Relaxed structures from a DFT study of Ruddlesden-Popper Sr4Ti3O10; (001) film at +1% biaxial strain

They can include metastable forms, forms that only their symmetry keeps from distorting, and reference structures, such as a clean host or a free molecule. Many lattices were held, and may come from another functional. Learned potentials proposed many of the starting structures, and made any amorphous part.

A crystal, started in the Ruddlesden–Popper n = 3 structure (Sr4Ti3O10), relaxed in PBEsol while clamped as a (001) film:
{"group": "Fmm2", "cell": {"a": 5.551, "b": 27.824, "c": 5.551}, "sites": [["O", "8c", 0, 0.0696, 0.9813], ["O", "8c", 0, 0.2098, 0.9829], ["O", "8d", 0.2497, 0, 0.2332], ["O", "16e", 0.2493, 0.1391, 0.235], ["Sr", "8c", 0, 0.0685, 0.4962], ["Sr", "8c", 0, 0.202, 0.4917], ["Ti", "4a", 0, 0, 0.9992], ["Ti", "8c", 0, 0.1404, 0.9952]]}

A crystal, started in the Ruddlesden–Popper n = 3 structure (Sr4Ti3O10), relaxed in r2SCAN+rVV10 while clamped as a (001) film:
{"group": "Fmm2", "cell": {"a": 5.561, "b": 27.897, "c": 5.561}, "sites": [["O", "8c", 0, 0.0695, 0.9833], ["O", "8c", 0, 0.2095, 0.9848], ["O", "8d", 0.2495, 0, 0.2341], ["O", "16e", 0.2493, 0.1389, 0.2358], ["Sr", "8c", 0, 0.0685, 0.4936], ["Sr", "8c", 0, 0.2021, 0.4905], ["Ti", "4a", 0, 0, 0.9973], ["Ti", "8c", 0, 0.1402, 0.9935]]}

A crystal, started in the Ruddlesden–Popper n = 3 structure (Sr4Ti3O10), relaxed in LDA while clamped as a (001) film:
{"group": "Fmm2", "cell": {"a": 5.498, "b": 27.576, "c": 5.498}, "sites": [["O", "8c", 0, 0.0696, 0.9867], ["O", "8c", 0, 0.21, 0.9871], ["O", "8d", 0.2499, 0, 0.7371], ["O", "16e", 0.2499, 0.139, 0.2377], ["Sr", "8c", 0, 0.0685, 0.49], ["Sr", "8c", 0, 0.202, 0.4888], ["Ti", "4a", 0, 0, 0.9909], ["Ti", "8c", 0, 0.1405, 0.9895]]}

A crystal, started in the Ruddlesden–Popper n = 3 structure (Sr4Ti3O10), relaxed in LDA while clamped as a (001) film:
{"group": "Cmce", "cell": {"a": 5.498, "b": 27.556, "c": 5.498}, "sites": [["O", "8e", 0.25, 0.0029, 0.75], ["O", "8e", 0.25, 0.1366, 0.75], ["O", "8e", 0.25, 0.1415, 0.25], ["O", "8f", 0, 0.0696, 0.0209], ["O", "8f", 0, 0.2099, 0.9833], ["Sr", "8f", 0, 0.0685, 0.4993], ["Sr", "8f", 0, 0.2021, 0.5045], ["Ti", "4a", 0, 0, 0], ["Ti", "8f", 0, 0.1404, 0.0006]]}
